Relaxed crystal structures

HfSb2 (Immm), no spin, relaxed in r2SCAN+rVV10:
{"group": "Immm", "cell": {"a": 3.737, "b": 5.81, "c": 13.602}, "sites": [["Hf", "4i", 0, 0, 0.3707], ["Sb", "4g", 0, 0.2401, 0], ["Sb", "4j", 0.5, 0, 0.206]]}
